Relaxed structures from a DFT study of Ru(cyclo[CCHCHCHCHCH]) adsorbed on Ru(10-11)

They can include metastable forms and reference structures, such as a clean host or a free molecule. Learned potentials proposed many of the starting structures, and made any amorphous part.

A slab (C6H5Ru57), relaxed in rev-vdW-DF2 with the first 28 atoms held:
68
Lattice="9.7555 0 0 -4.8777 9.4871 0 0 0 25" pbc="T T F"
Ru 3.493 0 6
Ru 8.371 1.355 6
Ru 3.493 2.711 6
Ru -1.385 4.066 6
Ru 3.493 5.421 6
Ru -1.385 6.777 6
Ru 3.493 8.132 6
Ru 0.866 0 6.343
Ru 5.743 1.355 6.343
Ru 0.866 2.711 6.343
Ru 5.744 4.066 6.343
Ru 0.866 5.421 6.343
Ru 5.744 6.777 6.343
Ru 0.866 8.132 6.343
Ru 7.241 0 8.058
Ru 2.363 1.355 8.058
Ru 7.241 2.711 8.058
Ru 2.363 4.066 8.058
Ru -2.515 5.421 8.058
Ru 2.363 6.777 8.058
Ru -2.515 8.132 8.058
Ru 4.614 0 8.401
Ru -0.264 1.355 8.401
Ru 4.614 2.711 8.401
Ru -0.264 4.066 8.401
Ru 4.614 5.421 8.401
Ru -0.264 6.777 8.401
Ru 4.614 8.132 8.401
Ru 1.238 2.719 10.144
Ru 1.214 5.418 10.145
Ru 6.091 6.785 10.142
Ru 1.222 8.143 10.137
Ru 1.223 0.013 10.153
Ru 6.109 1.364 10.164
Ru 6.105 4.059 10.158
Ru 8.354 0.004 10.483
Ru 3.5 1.377 10.493
Ru -1.396 2.714 10.476
Ru 3.496 4.072 10.478
Ru -1.417 5.418 10.485
Ru 3.472 6.787 10.48
Ru -1.396 8.127 10.46
Ru 0.188 1.35 12.141
Ru 0.139 4.075 12.132
Ru 4.986 5.453 12.133
Ru 0.118 6.775 12.132
Ru 4.991 8.143 12.144
Ru 0.079 9.467 12.166
Ru 5.042 2.711 12.267
Ru 2.33 5.439 12.41
Ru -2.547 6.811 12.403
Ru 2.326 8.101 12.41
Ru 7.328 1.259 12.532
Ru 2.35 2.827 12.479
Ru 7.309 4.154 12.539
Ru -2.515 9.383 12.48
Ru 3.486 1.422 14.036
C 5.367 2.106 14.364
C 5.474 3.545 14.451
C 6.578 1.308 14.561
C 7.862 1.946 14.584
C 7.954 3.401 14.575
C 6.762 4.184 14.643
H 4.587 4.146 14.671
H -0.86 3.849 14.901
H 6.473 0.295 14.959
H 8.723 1.387 14.962
H 6.785 5.195 15.057

A slab (C6H5Ru57), relaxed in rev-vdW-DF2 with the first 28 atoms held:
68
Lattice="9.7555 0 0 -4.8777 9.4871 0 0 0 25" pbc="T T F"
Ru 3.493 0 6
Ru 8.371 1.355 6
Ru 3.493 2.711 6
Ru -1.385 4.066 6
Ru 3.493 5.421 6
Ru -1.385 6.777 6
Ru 3.493 8.132 6
Ru 0.866 0 6.343
Ru 5.743 1.355 6.343
Ru 0.866 2.711 6.343
Ru 5.744 4.066 6.343
Ru 0.866 5.421 6.343
Ru 5.744 6.777 6.343
Ru 0.866 8.132 6.343
Ru 7.241 0 8.058
Ru 2.363 1.355 8.058
Ru 7.241 2.711 8.058
Ru 2.363 4.066 8.058
Ru -2.515 5.421 8.058
Ru 2.363 6.777 8.058
Ru -2.515 8.132 8.058
Ru 4.614 0 8.401
Ru -0.264 1.355 8.401
Ru 4.614 2.711 8.401
Ru -0.264 4.066 8.401
Ru 4.614 5.421 8.401
Ru -0.264 6.777 8.401
Ru 4.614 8.132 8.401
Ru 1.209 0.005 10.145
Ru 6.09 1.36 10.145
Ru 1.23 2.719 10.13
Ru 1.236 8.136 10.124
Ru 6.11 4.07 10.154
Ru 1.231 5.43 10.156
Ru 6.099 6.79 10.167
Ru 3.463 1.357 10.495
Ru 8.346 2.718 10.475
Ru 3.491 4.087 10.495
Ru -1.401 5.426 10.476
Ru 3.485 6.782 10.494
Ru -1.401 8.151 10.459
Ru 3.477 9.48 10.493
Ru 0.116 1.4 12.125
Ru 5.006 2.684 12.133
Ru 0.14 9.473 12.136
Ru 0.117 4.045 12.175
Ru 5.038 5.388 12.205
Ru 0.095 6.792 12.204
Ru 4.987 8.186 12.229
Ru 2.369 0.067 12.412
Ru 7.201 1.35 12.418
Ru 2.333 2.716 12.414
Ru 2.302 8.132 12.434
Ru 7.301 3.957 12.485
Ru 2.313 5.404 12.471
Ru -2.474 6.892 12.51
Ru -1.052 5.46 14.007
C 4.227 5.997 14.204
C 4.153 7.463 14.21
C 5.515 5.339 14.331
C -2.99 6.113 14.443
C 5.355 8.226 14.411
H 3.344 5.452 14.594
C -3.101 7.552 14.55
H 3.207 7.913 14.574
H 5.516 4.312 14.714
H -4.494 9.236 14.817
H -2.296 8.128 15.015

A slab (C6H5Ru57), relaxed in rev-vdW-DF2 with the first 28 atoms held:
68
Lattice="9.7555 0 0 -4.8777 9.4871 0 0 0 25" pbc="T T F"
Ru 3.493 0 6
Ru 8.371 1.355 6
Ru 3.493 2.711 6
Ru -1.385 4.066 6
Ru 3.493 5.421 6
Ru -1.385 6.777 6
Ru 3.493 8.132 6
Ru 0.866 0 6.343
Ru 5.743 1.355 6.343
Ru 0.866 2.711 6.343
Ru 5.744 4.066 6.343
Ru 0.866 5.421 6.343
Ru 5.744 6.777 6.343
Ru 0.866 8.132 6.343
Ru 7.241 0 8.058
Ru 2.363 1.355 8.058
Ru 7.241 2.711 8.058
Ru 2.363 4.066 8.058
Ru -2.515 5.421 8.058
Ru 2.363 6.777 8.058
Ru -2.515 8.132 8.058
Ru 4.614 0 8.401
Ru -0.264 1.355 8.401
Ru 4.614 2.711 8.401
Ru -0.264 4.066 8.401
Ru 4.614 5.421 8.401
Ru -0.264 6.777 8.401
Ru 4.614 8.132 8.401
Ru 6.116 1.359 10.121
Ru 1.221 2.718 10.149
Ru 1.235 5.423 10.148
Ru 1.221 8.131 10.137
Ru 1.217 0.006 10.163
Ru 6.108 4.069 10.166
Ru 6.12 6.784 10.16
Ru -1.391 8.17 10.445
Ru 3.479 1.371 10.479
Ru 8.351 2.702 10.467
Ru 3.488 4.073 10.509
Ru -1.413 5.425 10.483
Ru 3.493 6.774 10.495
Ru 3.479 9.48 10.482
Ru 4.997 0.003 12.131
Ru 0.098 1.361 12.144
Ru 0.137 4.064 12.136
Ru 0.116 6.784 12.136
Ru 5.026 2.683 12.212
Ru 5.002 8.156 12.156
Ru 4.978 5.483 12.268
Ru 2.347 0.001 12.422
Ru 7.201 1.341 12.414
Ru 2.309 8.146 12.404
Ru 2.325 2.625 12.476
Ru 7.263 4.041 12.489
Ru 2.323 5.505 12.469
Ru -2.466 6.8 12.484
Ru 3.703 3.932 13.977
C 6.325 5.928 14.05
C 5.013 6.435 14.337
H 4.84 7.534 14.281
C 6.688 4.6 14.532
H -2.022 4.438 14.851
C 4.102 5.72 15.243
C 5.668 3.853 15.281
H 5.949 2.872 15.67
H 3.252 6.265 15.659
C 4.552 4.516 15.866
H 4.022 4.088 16.721

A slab (C6H5Ru57), relaxed in rev-vdW-DF2 with the first 28 atoms held:
68
Lattice="9.7555 0 0 -4.8777 9.4871 0 0 0 25" pbc="T T F"
Ru 3.493 0 6
Ru 8.371 1.355 6
Ru 3.493 2.711 6
Ru -1.385 4.066 6
Ru 3.493 5.421 6
Ru -1.385 6.777 6
Ru 3.493 8.132 6
Ru 0.866 0 6.343
Ru 5.743 1.355 6.343
Ru 0.866 2.711 6.343
Ru 5.744 4.066 6.343
Ru 0.866 5.421 6.343
Ru 5.744 6.777 6.343
Ru 0.866 8.132 6.343
Ru 7.241 0 8.058
Ru 2.363 1.355 8.058
Ru 7.241 2.711 8.058
Ru 2.363 4.066 8.058
Ru -2.515 5.421 8.058
Ru 2.363 6.777 8.058
Ru -2.515 8.132 8.058
Ru 4.614 0 8.401
Ru -0.264 1.355 8.401
Ru 4.614 2.711 8.401
Ru -0.264 4.066 8.401
Ru 4.614 5.421 8.401
Ru -0.264 6.777 8.401
Ru 4.614 8.132 8.401
Ru 6.096 1.359 10.137
Ru 1.23 2.725 10.138
Ru 6.105 4.074 10.148
Ru 6.098 6.773 10.13
Ru 1.228 8.139 10.149
Ru -3.644 9.481 10.111
Ru 1.212 5.426 10.175
Ru 3.469 1.362 10.473
Ru 8.357 2.717 10.493
Ru 3.484 4.081 10.479
Ru -1.406 5.416 10.525
Ru 3.48 6.783 10.485
Ru -1.391 8.125 10.486
Ru 3.479 9.485 10.473
Ru 5.016 0.034 12.128
Ru 5.013 2.72 12.13
Ru 4.998 5.425 12.136
Ru 5.019 8.156 12.131
Ru 0.156 1.331 12.173
Ru 0.138 6.808 12.187
Ru 0.136 4.101 12.266
Ru 2.336 0.027 12.404
Ru 2.384 2.707 12.428
Ru 2.421 5.428 12.432
Ru 2.38 8.182 12.424
Ru 7.207 1.308 12.48
Ru 7.237 4.082 12.55
Ru -2.543 6.826 12.498
Ru -0.994 2.315 14.057
C 0.215 5.064 14.324
C 0.126 6.524 14.347
C -1.009 4.276 14.363
C -1.187 7.136 14.436
C -2.293 4.911 14.581
C -2.376 6.364 14.631
H -1.211 8.194 14.708
H 1.107 4.619 14.782
H 0.954 7.071 14.812
H 6.677 4.339 15.088
H -3.225 6.827 15.142

A slab (C6H5Ru57), relaxed in rev-vdW-DF2 with the first 28 atoms held:
68
Lattice="9.7555 0 0 -4.8777 9.4871 0 0 0 25" pbc="T T F"
Ru 3.493 0 6
Ru 8.371 1.355 6
Ru 3.493 2.711 6
Ru -1.385 4.066 6
Ru 3.493 5.421 6
Ru -1.385 6.777 6
Ru 3.493 8.132 6
Ru 0.866 0 6.343
Ru 5.743 1.355 6.343
Ru 0.866 2.711 6.343
Ru 5.744 4.066 6.343
Ru 0.866 5.421 6.343
Ru 5.744 6.777 6.343
Ru 0.866 8.132 6.343
Ru 7.241 0 8.058
Ru 2.363 1.355 8.058
Ru 7.241 2.711 8.058
Ru 2.363 4.066 8.058
Ru -2.515 5.421 8.058
Ru 2.363 6.777 8.058
Ru -2.515 8.132 8.058
Ru 4.614 0 8.401
Ru -0.264 1.355 8.401
Ru 4.614 2.711 8.401
Ru -0.264 4.066 8.401
Ru 4.614 5.421 8.401
Ru -0.264 6.777 8.401
Ru 4.614 8.132 8.401
Ru 1.223 0.01 10.15
Ru 6.101 4.068 10.138
Ru 1.237 5.449 10.109
Ru 6.108 6.774 10.116
Ru 1.219 8.138 10.148
Ru 6.114 1.365 10.164
Ru 1.221 2.721 10.154
Ru 8.35 0.007 10.503
Ru 3.478 1.361 10.479
Ru 8.354 2.706 10.493
Ru 3.46 4.069 10.487
Ru -1.393 5.405 10.48
Ru 3.49 6.791 10.478
Ru -1.408 8.133 10.482
Ru 5.035 0 12.138
Ru 4.981 2.713 12.139
Ru 4.993 5.444 12.138
Ru 0.099 6.774 12.139
Ru 0.127 4.092 12.176
Ru 5.046 8.132 12.202
Ru 0.145 1.391 12.278
Ru 2.341 5.441 12.407
Ru -2.543 6.778 12.41
Ru -2.476 9.447 12.423
Ru 7.217 1.432 12.543
Ru 2.406 2.729 12.465
Ru 7.19 4.121 12.452
Ru 2.34 8.008 12.476
C -0.302 2.964 13.788
Ru 3.652 9.331 13.986
C 8.035 2.847 14.141
C 0.662 2.049 14.342
H 7.496 3.83 14.401
H 1.727 2.393 14.465
C 7.645 1.772 15.062
C 0.238 1.034 15.313
H 6.622 1.765 15.446
C 8.644 1.03 15.778
H 1.001 0.49 15.872
H 8.366 0.494 16.688
